Relaxed structures from a DFT study of gaseous SiMe3(iBu); name: isobutyltrimethylsilane

They can include metastable forms and fragments. An ion may have rearranged or come apart. Learned potentials proposed many of the starting structures.

The neutral form of SiMe3(iBu) (7 C, 18 H and 1 Si atoms, singlet), relaxed in ωB97X-D3(BJ):
26
pbc="F F F"
Si 0.786 0.264 0.957
C 0.763 0.12 2.828
H 1.729 0.422 3.263
H -0.018 0.765 3.264
H 0.558 -0.915 3.145
C 1.224 2.036 0.52
H 0.459 2.731 0.903
H 2.187 2.315 0.978
H 1.309 2.196 -0.565
C 2.083 -0.902 0.267
H 3.075 -0.673 0.688
H 2.16 -0.827 -0.829
H 1.846 -1.949 0.516
C -2.463 -1.161 -1.45
C -1.035 -0.703 -1.133
C -0.579 0.363 -2.132
C -0.922 -0.221 0.324
H -2.794 -1.949 -0.755
H -3.169 -0.318 -1.36
H -2.541 -1.557 -2.476
H -0.37 -1.579 -1.251
H -0.718 0.021 -3.17
H -1.159 1.293 -2.004
H 0.486 0.614 -2.006
H -1.289 -1.02 0.994
H -1.607 0.633 0.483

The cation of SiMe3(iBu) (7 C, 18 H and 1 Si atoms, charge +1, doublet), relaxed in ωB97X-D3(BJ):
26
pbc="F F F"
Si 1 0.315 1.032
C 0.709 0.085 2.838
H 1.624 0.414 3.364
H -0.123 0.702 3.208
H 0.53 -0.967 3.105
C 1.179 2.068 0.496
H 0.393 2.71 0.922
H 2.146 2.422 0.899
H 1.205 2.198 -0.594
C 2.083 -0.937 0.224
H 3.098 -0.795 0.637
H 2.145 -0.812 -0.866
H 1.773 -1.966 0.459
C -2.462 -1.143 -1.389
C -0.985 -0.69 -1.134
C -0.561 0.371 -2.149
C -0.989 -0.247 0.286
H -2.784 -1.925 -0.687
H -3.153 -0.29 -1.32
H -2.508 -1.551 -2.41
H -0.36 -1.592 -1.237
H -0.748 0.013 -3.171
H -1.129 1.305 -2.01
H 0.512 0.602 -2.076
H -1.145 -1.02 1.053
H -1.448 0.727 0.521
